Relaxed structures from a DFT study of Ag substituting for Al at the Σ5 (310)[001] symmetric tilt grain boundary in CsCl-type RuAl

They can include metastable forms and reference structures, such as a clean host or a free molecule. Learned potentials proposed many of the starting structures, and made any amorphous part.

A slab (1 Ag, 77 Al and 78 Ru atoms, net moment 4.2 μB), relaxed in r2SCAN with the first 24 atoms held:
156
Lattice="8.9491 0 0 0 9.4332 0 0 0 37.64" pbc="T T F"
Al 0.002 8.624 17.707
Al 2.985 8.624 17.707
Al 5.968 8.624 17.707
Ru 1.493 3.805 18.046
Ru 4.476 3.805 18.046
Ru 7.459 3.805 18.046
Al 0.002 1.776 18.647
Al 2.985 1.776 18.647
Al 5.968 1.776 18.647
Ru 0.002 6.536 18.913
Ru 2.985 6.536 18.913
Ru 5.968 6.536 18.913
Ru 1.493 8.679 19.827
Ru 4.476 8.679 19.827
Ru 7.459 8.679 19.827
Al 0.002 4.094 20.071
Al 2.985 4.094 20.071
Al 5.968 4.094 20.071
Ru 1.493 5.921 20.908
Ru 4.476 5.921 20.908
Ru 7.459 5.921 20.908
Al 0.002 0.979 21.171
Al 2.985 0.979 21.171
Al 5.968 0.979 21.171
Ru 0.004 2.755 6.495
Ru 2.987 2.752 6.495
Ru 5.97 2.755 6.496
Ru 1.495 0.965 7.483
Ru 4.479 0.965 7.483
Ru 7.462 0.966 7.484
Al 0.003 5.383 7.597
Al 2.985 5.384 7.596
Al 5.968 5.383 7.597
Ru 1.495 3.552 8.396
Ru 4.476 3.552 8.396
Ru 7.46 3.552 8.397
Al 0.003 8.408 8.424
Al 2.986 8.408 8.424
Al 5.969 8.408 8.424
Ru 1.495 6.486 9.228
Ru 4.478 6.486 9.228
Ru 7.461 6.485 9.228
Al 0.003 1.701 9.443
Al 2.986 1.701 9.443
Al 5.968 1.701 9.443
Al 0.003 4.644 10.338
Al 2.985 4.644 10.338
Al 5.968 4.644 10.338
Ru 1.494 9.275 10.314
Ru 4.478 9.275 10.314
Ru 7.46 9.275 10.314
Ru 1.494 2.733 11.223
Ru 4.477 2.733 11.223
Ru 7.46 2.733 11.223
Al 0.002 7.4 11.211
Al 2.986 7.4 11.211
Al 5.969 7.4 11.211
Al 0.002 0.842 12.195
Al 2.986 0.842 12.195
Al 5.969 0.842 12.195
Ru 1.494 5.556 12.2
Ru 4.477 5.556 12.2
Ru 7.46 5.556 12.2
Al 0.002 3.638 13.1
Al 2.985 3.638 13.101
Al 5.968 3.638 13.1
Ru 1.494 8.379 13.116
Ru 4.477 8.379 13.116
Ru 7.46 8.38 13.116
Ru 1.493 1.782 14.085
Ru 4.476 1.782 14.085
Ru 7.459 1.782 14.085
Al 0.002 6.535 14.093
Al 2.985 6.535 14.093
Al 5.968 6.535 14.093
Ru 1.493 4.602 14.955
Ru 4.476 4.602 14.955
Ru 7.459 4.602 14.955
Al 0.002 9.305 14.993
Al 2.985 9.305 14.992
Al 5.968 9.305 14.993
Al 0.002 2.809 15.983
Al 2.985 2.809 15.983
Al 5.968 2.809 15.983
Ru 1.493 7.44 16.048
Ru 4.476 7.44 16.048
Ru 7.459 7.44 16.048
Al 0.002 5.479 16.721
Al 2.985 5.479 16.721
Al 5.968 5.479 16.721
Ru 1.494 0.942 16.872
Ru 4.476 0.942 16.872
Ru 7.46 0.942 16.872
Ru 1.493 2.96 21.759
Ru 4.476 2.96 21.758
Ru 7.46 2.96 21.759
Al 0.001 7.743 21.862
Al 2.984 7.744 21.859
Al 5.968 7.744 21.859
Al 0.002 4.82 22.831
Al 2.987 4.818 22.833
Al 5.964 4.817 22.833
Ru 1.493 0.105 22.899
Ru 4.476 0.104 22.897
Ru 7.459 0.105 22.898
Ru 1.496 6.716 23.724
Ru 4.476 6.717 23.722
Ru 7.455 6.716 23.724
Al 0.001 2.026 23.753
Al 2.985 2.026 23.752
Al 5.969 2.026 23.753
Ru 1.495 3.873 24.692
Ru 4.476 3.867 24.699
Ru 7.457 3.873 24.692
Al 0.002 8.562 24.753
Al 2.983 8.563 24.754
Al 5.969 8.564 24.754
Al 0.003 5.782 25.603
Al 2.989 5.777 25.609
Al 5.965 5.777 25.609
Ru 1.496 1.046 25.652
Ru 4.476 1.046 25.653
Ru 7.457 1.046 25.653
Al 0.003 2.921 26.576
Al 2.982 2.913 26.602
Al 5.971 2.913 26.602
Ru 1.497 7.634 26.61
Ru 4.476 7.637 26.61
Ru 7.457 7.634 26.609
Al 0.004 0.09 27.54
Al 2.994 0.093 27.534
Al 5.961 0.092 27.534
Ru 1.492 4.812 27.466
Ru 4.477 4.808 27.476
Ru 7.462 4.811 27.466
Ru 1.473 1.986 28.513
Ru 7.483 1.984 28.51
Al 0.002 6.651 28.458
Al 2.984 6.661 28.467
Al 5.972 6.661 28.467
Ru 4.478 2.012 28.561
Al 0.002 3.862 29.34
Al 2.967 3.879 29.333
Al 5.989 3.878 29.334
Ru 1.482 8.564 29.443
Ru 7.475 8.567 29.445
Ru 4.478 8.569 29.491
Al 2.945 0.951 30.186
Al 6.009 0.953 30.185
Ru 1.479 5.666 30.332
Ru 4.479 5.672 30.334
Ru 7.477 5.666 30.333
Ag 0.004 1.109 30.704
Al 0.003 7.491 31.122
Al 2.966 7.457 31.104
Al 5.991 7.458 31.104

A slab (78 Al and 78 Ru atoms, net moment 4.2 μB), relaxed in r2SCAN with the first 24 atoms held:
156
Lattice="8.9491 0 0 0 9.4332 0 0 0 37.64" pbc="T T F"
Al 0.002 8.624 17.707
Al 2.985 8.624 17.707
Al 5.968 8.624 17.707
Ru 1.493 3.805 18.046
Ru 4.476 3.805 18.046
Ru 7.459 3.805 18.046
Al 0.002 1.776 18.647
Al 2.985 1.776 18.647
Al 5.968 1.776 18.647
Ru 0.002 6.536 18.913
Ru 2.985 6.536 18.913
Ru 5.968 6.536 18.913
Ru 1.493 8.679 19.827
Ru 4.476 8.679 19.827
Ru 7.459 8.679 19.827
Al 0.002 4.094 20.071
Al 2.985 4.094 20.071
Al 5.968 4.094 20.071
Ru 1.493 5.921 20.908
Ru 4.476 5.921 20.908
Ru 7.459 5.921 20.908
Al 0.002 0.979 21.171
Al 2.985 0.979 21.171
Al 5.968 0.979 21.171
Ru 2.986 2.75 6.495
Ru 5.971 2.75 6.495
Ru 0.004 2.752 6.496
Ru 1.495 0.962 7.484
Ru 4.479 0.961 7.483
Ru 7.463 0.962 7.484
Al 0.002 5.38 7.596
Al 2.985 5.381 7.597
Al 5.969 5.381 7.597
Ru 1.494 3.549 8.397
Ru 4.477 3.55 8.396
Ru 7.46 3.549 8.397
Al 0.003 8.405 8.424
Al 2.985 8.405 8.424
Al 5.969 8.405 8.424
Ru 1.494 6.483 9.229
Ru 4.478 6.483 9.229
Ru 7.461 6.483 9.229
Al 0.003 1.698 9.443
Al 2.986 1.698 9.443
Al 5.969 1.698 9.443
Al 0.002 4.641 10.338
Al 2.986 4.642 10.338
Al 5.968 4.642 10.338
Ru 1.494 9.273 10.315
Ru 4.478 9.273 10.314
Ru 7.461 9.273 10.315
Ru 1.494 2.73 11.223
Ru 4.477 2.73 11.223
Ru 7.46 2.73 11.223
Al 0.003 7.398 11.212
Al 2.986 7.398 11.211
Al 5.969 7.398 11.211
Al 0.002 0.84 12.195
Al 2.986 0.84 12.195
Al 5.968 0.84 12.195
Ru 1.494 5.554 12.201
Ru 4.477 5.554 12.201
Ru 7.46 5.554 12.201
Al 0.002 3.636 13.101
Al 2.985 3.636 13.101
Al 5.968 3.636 13.101
Ru 1.494 8.377 13.116
Ru 4.477 8.377 13.116
Ru 7.46 8.377 13.116
Ru 1.493 1.781 14.086
Ru 4.476 1.781 14.086
Ru 7.459 1.781 14.086
Al 0.002 6.534 14.093
Al 2.985 6.534 14.093
Al 5.968 6.534 14.093
Ru 1.493 4.6 14.955
Ru 4.476 4.601 14.955
Ru 7.459 4.6 14.955
Al 0.002 9.304 14.993
Al 2.985 9.304 14.993
Al 5.968 9.304 14.993
Al 0.002 2.808 15.983
Al 2.985 2.808 15.983
Al 5.968 2.808 15.983
Ru 1.493 7.439 16.049
Ru 4.476 7.439 16.049
Ru 7.459 7.439 16.049
Al 0.002 5.479 16.721
Al 2.985 5.479 16.721
Al 5.968 5.479 16.721
Ru 1.494 0.942 16.872
Ru 4.476 0.942 16.872
Ru 7.46 0.942 16.872
Ru 1.493 2.96 21.758
Ru 4.476 2.96 21.758
Ru 7.459 2.96 21.758
Al 0.002 7.744 21.859
Al 2.985 7.744 21.859
Al 5.968 7.744 21.859
Al 0.002 4.818 22.831
Al 2.985 4.818 22.831
Al 5.968 4.818 22.831
Ru 1.493 0.104 22.896
Ru 4.476 0.104 22.896
Ru 7.459 0.104 22.896
Ru 1.493 6.716 23.721
Ru 4.476 6.716 23.721
Ru 7.459 6.716 23.721
Al 0.002 2.025 23.753
Al 2.985 2.025 23.753
Al 5.968 2.025 23.753
Ru 1.494 3.871 24.693
Ru 4.477 3.871 24.693
Ru 7.46 3.871 24.693
Al 0.002 8.561 24.753
Al 2.985 8.561 24.753
Al 5.968 8.561 24.753
Al 0.003 5.782 25.607
Al 2.986 5.782 25.607
Al 5.969 5.782 25.607
Ru 1.494 1.042 25.653
Ru 4.477 1.042 25.653
Ru 7.46 1.042 25.653
Al 0.003 2.914 26.589
Al 2.986 2.914 26.589
Al 5.969 2.914 26.589
Ru 1.494 7.639 26.611
Ru 4.477 7.639 26.611
Ru 7.46 7.639 26.611
Al 0.004 0.091 27.541
Al 2.987 0.091 27.541
Al 5.97 0.091 27.541
Ru 1.495 4.809 27.464
Ru 4.478 4.809 27.464
Ru 7.461 4.809 27.464
Ru 1.496 2.013 28.548
Ru 4.479 2.013 28.548
Ru 7.462 2.013 28.548
Al 0.003 6.653 28.464
Al 2.986 6.653 28.464
Al 5.969 6.653 28.464
Al 0.003 3.894 29.334
Al 2.986 3.894 29.334
Al 5.97 3.894 29.334
Ru 1.495 8.554 29.495
Ru 4.478 8.554 29.495
Ru 7.462 8.554 29.495
Al 0.003 0.944 30.169
Al 2.986 0.944 30.169
Al 5.969 0.944 30.169
Ru 1.496 5.667 30.341
Ru 4.479 5.667 30.341
Ru 7.462 5.667 30.341
Al 0.003 7.441 31.14
Al 2.986 7.441 31.14
Al 5.969 7.441 31.14

A slab (78 Al and 78 Ru atoms, net moment 1.6 μB), relaxed in r2SCAN with the first 24 atoms held:
156
Lattice="8.9491 0 0 0 9.4332 0 0 0 37.64" pbc="T T F"
Al 0.002 8.624 17.707
Al 2.985 8.624 17.707
Al 5.968 8.624 17.707
Ru 1.493 3.805 18.046
Ru 4.476 3.805 18.046
Ru 7.459 3.805 18.046
Al 0.002 1.776 18.647
Al 2.985 1.776 18.647
Al 5.968 1.776 18.647
Ru 0.002 6.536 18.913
Ru 2.985 6.536 18.913
Ru 5.968 6.536 18.913
Ru 1.493 8.679 19.827
Ru 4.476 8.679 19.827
Ru 7.459 8.679 19.827
Al 0.002 4.094 20.072
Al 2.985 4.094 20.072
Al 5.968 4.094 20.072
Ru 1.493 5.921 20.908
Ru 4.476 5.921 20.908
Ru 7.459 5.921 20.908
Al 0.002 0.979 21.171
Al 2.985 0.979 21.171
Al 5.968 0.979 21.171
Ru 0.004 2.744 6.478
Ru 3.014 2.725 6.492
Ru 5.942 2.725 6.492
Ru 4.478 0.941 7.482
Ru 1.49 0.95 7.491
Ru 7.467 0.95 7.491
Al 0.003 5.388 7.609
Al 2.978 5.395 7.607
Al 5.976 5.395 7.608
Ru 1.494 3.553 8.385
Ru 4.477 3.56 8.379
Ru 7.46 3.553 8.384
Al 0.003 8.407 8.428
Al 2.979 8.403 8.437
Al 5.975 8.403 8.437
Ru 1.492 6.488 9.237
Ru 4.478 6.486 9.233
Ru 7.463 6.488 9.237
Al 0.003 1.702 9.437
Al 2.983 1.7 9.435
Al 5.971 1.7 9.435
Al 0.002 4.638 10.334
Al 2.983 4.64 10.336
Al 5.971 4.64 10.336
Ru 1.493 9.276 10.321
Ru 4.478 9.276 10.316
Ru 7.462 9.276 10.321
Ru 1.494 2.732 11.22
Ru 4.477 2.733 11.215
Ru 7.46 2.732 11.219
Al 0.002 7.401 11.218
Al 2.985 7.401 11.216
Al 5.969 7.401 11.216
Al 0.002 0.844 12.197
Al 2.986 0.844 12.194
Al 5.967 0.844 12.194
Ru 1.493 5.554 12.2
Ru 4.477 5.555 12.198
Ru 7.46 5.554 12.2
Al 0.002 3.636 13.098
Al 2.986 3.637 13.097
Al 5.967 3.637 13.097
Ru 1.494 8.38 13.118
Ru 4.476 8.38 13.118
Ru 7.459 8.38 13.118
Ru 1.494 1.783 14.085
Ru 4.476 1.783 14.085
Ru 7.458 1.783 14.085
Al 0.002 6.535 14.093
Al 2.985 6.534 14.092
Al 5.967 6.534 14.092
Ru 1.493 4.601 14.954
Ru 4.476 4.601 14.954
Ru 7.459 4.601 14.954
Al 0.002 9.306 14.994
Al 2.985 9.306 14.994
Al 5.967 9.306 14.994
Al 0.002 2.809 15.983
Al 2.985 2.809 15.983
Al 5.968 2.809 15.983
Ru 1.493 7.439 16.049
Ru 4.476 7.439 16.049
Ru 7.459 7.439 16.049
Al 0.002 5.479 16.72
Al 2.985 5.479 16.72
Al 5.968 5.479 16.72
Ru 1.493 0.942 16.872
Ru 4.476 0.942 16.872
Ru 7.459 0.942 16.872
Ru 1.493 2.959 21.758
Ru 4.476 2.959 21.758
Ru 7.459 2.959 21.758
Al 0.002 7.744 21.859
Al 2.985 7.744 21.859
Al 5.968 7.744 21.859
Al 0.002 4.818 22.831
Al 2.985 4.818 22.831
Al 5.968 4.818 22.831
Ru 1.493 0.104 22.896
Ru 4.476 0.104 22.896
Ru 7.459 0.104 22.896
Ru 1.493 6.716 23.721
Ru 4.476 6.716 23.721
Ru 7.459 6.716 23.721
Al 0.002 2.025 23.753
Al 2.985 2.025 23.753
Al 5.968 2.025 23.753
Ru 1.494 3.871 24.693
Ru 4.476 3.871 24.693
Ru 7.46 3.871 24.693
Al 0.002 8.561 24.753
Al 2.985 8.561 24.753
Al 5.968 8.561 24.753
Al 0.003 5.782 25.607
Al 2.986 5.782 25.607
Al 5.969 5.782 25.607
Ru 1.494 1.042 25.653
Ru 4.477 1.042 25.653
Ru 7.46 1.042 25.653
Al 0.003 2.914 26.589
Al 2.986 2.914 26.589
Al 5.969 2.914 26.589
Ru 1.494 7.64 26.611
Ru 4.477 7.64 26.611
Ru 7.46 7.639 26.611
Al 0.004 0.091 27.541
Al 2.987 0.091 27.541
Al 5.97 0.091 27.541
Ru 1.495 4.81 27.464
Ru 4.478 4.81 27.464
Ru 7.461 4.81 27.464
Ru 1.495 2.013 28.548
Ru 4.478 2.013 28.548
Ru 7.462 2.013 28.548
Al 0.003 6.653 28.464
Al 2.986 6.653 28.464
Al 5.969 6.653 28.464
Al 0.003 3.894 29.334
Al 2.986 3.894 29.334
Al 5.969 3.894 29.334
Ru 1.495 8.554 29.495
Ru 4.478 8.554 29.495
Ru 7.461 8.554 29.495
Al 0.003 0.944 30.169
Al 2.986 0.944 30.169
Al 5.969 0.944 30.169
Ru 1.495 5.668 30.341
Ru 4.478 5.668 30.341
Ru 7.462 5.668 30.341
Al 0.003 7.441 31.14
Al 2.986 7.441 31.14
Al 5.969 7.441 31.14

A slab (1 Ag, 77 Al and 78 Ru atoms, net moment 1.2 μB), relaxed in r2SCAN with the first 24 atoms held:
156
Lattice="8.9491 0 0 0 9.4332 0 0 0 37.64" pbc="T T F"
Al 0.002 8.624 17.707
Al 2.985 8.624 17.707
Al 5.968 8.624 17.707
Ru 1.493 3.805 18.046
Ru 4.476 3.805 18.046
Ru 7.459 3.805 18.046
Al 0.002 1.776 18.647
Al 2.985 1.776 18.647
Al 5.968 1.776 18.647
Ru 0.002 6.536 18.913
Ru 2.985 6.536 18.913
Ru 5.968 6.536 18.913
Ru 1.493 8.679 19.827
Ru 4.476 8.679 19.827
Ru 7.459 8.679 19.827
Al 0.002 4.094 20.071
Al 2.985 4.094 20.071
Al 5.968 4.094 20.071
Ru 1.493 5.921 20.908
Ru 4.476 5.921 20.908
Ru 7.459 5.921 20.908
Al 0.002 0.979 21.171
Al 2.985 0.979 21.171
Al 5.968 0.979 21.171
Ru 0.025 2.687 6.534
Ru 2.926 2.725 6.513
Ru 6.007 2.737 6.499
Ag 8.945 5.598 7.096
Ru 1.497 0.908 7.497
Ru 4.486 0.941 7.496
Ru 7.451 0.918 7.512
Al 2.95 5.415 7.593
Al 6.013 5.41 7.6
Ru 1.455 3.59 8.376
Ru 4.48 3.58 8.367
Ru 7.505 3.582 8.379
Al 5.98 8.377 8.444
Al 8.944 8.366 8.441
Al 2.983 8.377 8.451
Ru 4.479 6.482 9.233
Ru 1.471 6.462 9.287
Ru 7.484 6.461 9.296
Al 0.002 1.702 9.433
Al 2.985 1.724 9.415
Al 5.97 1.727 9.421
Al 0.002 4.625 10.342
Al 2.993 4.634 10.335
Al 5.961 4.633 10.336
Ru 1.498 9.284 10.318
Ru 4.478 9.285 10.316
Ru 7.457 9.283 10.323
Ru 1.497 2.723 11.214
Ru 4.476 2.729 11.214
Ru 7.457 2.724 11.218
Al 0.004 7.414 11.239
Al 2.982 7.403 11.209
Al 5.97 7.402 11.21
Al 0.004 0.843 12.198
Al 2.987 0.841 12.195
Al 5.966 0.842 12.198
Ru 1.498 5.556 12.201
Ru 4.476 5.557 12.2
Ru 7.455 5.556 12.201
Al 0.003 3.637 13.093
Al 2.984 3.638 13.095
Al 5.967 3.638 13.095
Ru 1.496 8.383 13.123
Ru 4.476 8.377 13.114
Ru 7.457 8.383 13.123
Ru 1.495 1.786 14.083
Ru 4.476 1.786 14.084
Ru 7.459 1.786 14.083
Al 0.002 6.534 14.091
Al 2.984 6.535 14.094
Al 5.968 6.535 14.093
Ru 1.493 4.602 14.951
Ru 4.476 4.601 14.953
Ru 7.459 4.602 14.951
Al 0.002 9.309 14.994
Al 2.988 9.308 14.994
Al 5.965 9.308 14.994
Al 0.002 2.809 15.982
Al 2.985 2.809 15.983
Al 5.968 2.809 15.983
Ru 1.493 7.44 16.048
Ru 4.476 7.44 16.048
Ru 7.459 7.44 16.049
Al 0.001 5.479 16.72
Al 2.985 5.479 16.72
Al 5.968 5.479 16.72
Ru 1.493 0.943 16.872
Ru 4.476 0.943 16.873
Ru 7.459 0.943 16.872
Ru 1.493 2.96 21.759
Ru 4.476 2.96 21.758
Ru 7.46 2.96 21.759
Al 0.001 7.744 21.859
Al 2.984 7.744 21.859
Al 5.968 7.744 21.859
Al 0.002 4.818 22.831
Al 2.985 4.818 22.831
Al 5.968 4.818 22.831
Ru 1.493 0.104 22.896
Ru 4.476 0.104 22.896
Ru 7.459 0.104 22.896
Ru 1.493 6.716 23.721
Ru 4.476 6.716 23.721
Ru 7.459 6.716 23.721
Al 0.002 2.025 23.754
Al 2.985 2.025 23.754
Al 5.968 2.025 23.754
Ru 1.494 3.872 24.693
Ru 4.477 3.872 24.693
Ru 7.46 3.872 24.693
Al 0.002 8.561 24.754
Al 2.985 8.561 24.754
Al 5.968 8.561 24.754
Al 0.003 5.782 25.607
Al 2.986 5.782 25.607
Al 5.969 5.782 25.607
Ru 1.494 1.042 25.653
Ru 4.477 1.042 25.653
Ru 7.46 1.042 25.653
Al 0.003 2.914 26.589
Al 2.986 2.914 26.589
Al 5.969 2.914 26.589
Ru 1.494 7.639 26.612
Ru 4.477 7.639 26.612
Ru 7.46 7.639 26.612
Al 0.004 0.091 27.541
Al 2.987 0.091 27.541
Al 5.97 0.091 27.541
Ru 1.495 4.809 27.464
Ru 4.478 4.81 27.464
Ru 7.461 4.809 27.464
Ru 1.496 2.013 28.548
Ru 4.479 2.013 28.548
Ru 7.462 2.013 28.548
Al 0.003 6.653 28.464
Al 2.986 6.653 28.464
Al 5.969 6.653 28.464
Al 0.004 3.894 29.334
Al 2.987 3.894 29.334
Al 5.97 3.894 29.334
Ru 1.495 8.554 29.495
Ru 4.479 8.554 29.495
Ru 7.462 8.554 29.495
Al 0.003 0.944 30.169
Al 2.986 0.944 30.169
Al 5.969 0.944 30.169
Ru 1.496 5.667 30.341
Ru 4.479 5.667 30.341
Ru 7.462 5.667 30.341
Al 0.003 7.441 31.14
Al 2.986 7.441 31.14
Al 5.969 7.441 31.14

A slab (1 Ag, 77 Al and 78 Ru atoms, net moment 1.9 μB), relaxed in r2SCAN with the first 24 atoms held:
156
Lattice="8.9491 0 0 0 9.4332 0 0 0 37.64" pbc="T T F"
Al 0.002 8.624 17.707
Al 2.985 8.624 17.707
Al 5.968 8.624 17.707
Ru 1.493 3.805 18.046
Ru 4.476 3.805 18.046
Ru 7.459 3.805 18.046
Al 0.002 1.776 18.647
Al 2.985 1.776 18.647
Al 5.968 1.776 18.647
Ru 0.002 6.536 18.913
Ru 2.985 6.536 18.913
Ru 5.968 6.536 18.913
Ru 1.493 8.679 19.827
Ru 4.476 8.679 19.827
Ru 7.459 8.679 19.827
Al 0.002 4.094 20.071
Al 2.985 4.094 20.071
Al 5.968 4.094 20.071
Ru 1.493 5.921 20.908
Ru 4.476 5.921 20.908
Ru 7.459 5.921 20.908
Al 0.002 0.979 21.171
Al 2.985 0.979 21.171
Al 5.968 0.979 21.171
Ru 0.004 2.744 6.478
Ru 3.015 2.725 6.491
Ru 5.941 2.725 6.491
Ru 4.478 0.94 7.481
Ru 1.49 0.95 7.491
Ru 7.467 0.95 7.491
Al 0.002 5.387 7.608
Al 2.978 5.395 7.607
Al 5.976 5.395 7.607
Ru 1.495 3.553 8.384
Ru 4.477 3.559 8.378
Ru 7.46 3.553 8.384
Al 0.003 8.407 8.427
Al 2.979 8.402 8.436
Al 5.976 8.403 8.436
Ru 1.492 6.487 9.236
Ru 4.477 6.486 9.233
Ru 7.463 6.487 9.236
Al 0.003 1.702 9.437
Al 2.983 1.7 9.435
Al 5.971 1.7 9.434
Al 0.002 4.638 10.334
Al 2.983 4.64 10.336
Al 5.971 4.64 10.336
Ru 1.493 9.276 10.32
Ru 4.477 9.276 10.316
Ru 7.462 9.276 10.32
Ru 1.494 2.732 11.219
Ru 4.477 2.732 11.215
Ru 7.459 2.732 11.219
Al 0.002 7.401 11.218
Al 2.985 7.401 11.216
Al 5.969 7.401 11.216
Al 0.002 0.844 12.197
Al 2.986 0.843 12.194
Al 5.967 0.843 12.194
Ru 1.493 5.554 12.2
Ru 4.477 5.555 12.198
Ru 7.46 5.554 12.2
Al 0.002 3.636 13.098
Al 2.986 3.637 13.097
Al 5.967 3.637 13.097
Ru 1.494 8.38 13.118
Ru 4.476 8.38 13.117
Ru 7.459 8.38 13.118
Ru 1.494 1.783 14.085
Ru 4.476 1.783 14.084
Ru 7.458 1.783 14.085
Al 0.002 6.534 14.093
Al 2.985 6.534 14.092
Al 5.967 6.534 14.092
Ru 1.493 4.601 14.954
Ru 4.476 4.601 14.954
Ru 7.459 4.601 14.954
Al 0.002 9.306 14.993
Al 2.986 9.306 14.994
Al 5.967 9.306 14.994
Al 0.002 2.808 15.983
Al 2.985 2.809 15.983
Al 5.968 2.809 15.983
Ru 1.493 7.439 16.049
Ru 4.476 7.439 16.049
Ru 7.459 7.439 16.049
Al 0.002 5.479 16.72
Al 2.985 5.479 16.72
Al 5.968 5.479 16.72
Ru 1.494 0.942 16.872
Ru 4.476 0.942 16.873
Ru 7.46 0.942 16.872
Ru 1.493 2.96 21.757
Ru 4.476 2.96 21.76
Ru 7.459 2.96 21.757
Al 0.001 7.743 21.859
Al 2.985 7.744 21.858
Al 5.967 7.744 21.858
Al 0.001 4.817 22.836
Al 2.985 4.816 22.834
Al 5.967 4.816 22.834
Ru 1.493 0.105 22.893
Ru 4.476 0.106 22.893
Ru 7.459 0.105 22.893
Ru 1.495 6.716 23.722
Ru 4.476 6.713 23.72
Ru 7.457 6.715 23.722
Al 0.002 2.025 23.755
Al 2.986 2.023 23.757
Al 5.967 2.023 23.757
Ru 1.496 3.87 24.699
Ru 4.476 3.868 24.698
Ru 7.457 3.87 24.699
Al 0.001 8.562 24.747
Al 2.99 8.565 24.744
Al 5.963 8.565 24.744
Al 0.003 5.782 25.602
Al 2.992 5.774 25.611
Al 5.962 5.774 25.611
Ru 1.496 1.039 25.652
Ru 4.477 1.039 25.662
Ru 7.458 1.039 25.652
Al 0.003 2.906 26.585
Al 2.993 2.906 26.602
Al 5.961 2.907 26.602
Ru 1.506 7.644 26.595
Ru 4.477 7.638 26.605
Ru 7.447 7.645 26.595
Al 0.004 0.082 27.534
Ru 1.495 4.801 27.464
Ru 4.478 4.796 27.491
Ru 7.46 4.801 27.464
Al 2.994 0.092 27.551
Al 5.961 0.092 27.55
Al 2.995 6.645 28.45
Al 0.002 6.673 28.404
Ru 1.495 1.996 28.542
Ru 7.461 1.994 28.54
Al 5.961 6.645 28.451
Ru 4.478 2.031 28.596
Al 0.003 3.869 29.304
Al 2.941 3.914 29.373
Al 6.015 3.913 29.371
Ru 1.494 8.512 29.467
Ru 4.479 8.534 29.496
Ru 7.462 8.512 29.464
Al 0.002 0.911 30.174
Al 2.97 0.91 30.168
Al 5.987 0.91 30.168
Ru 1.409 5.731 30.291
Ru 7.546 5.728 30.294
Ru 4.479 5.685 30.352
Al 2.958 7.451 31.169
Al 6 7.452 31.169
Ag 0.001 7.757 31.634
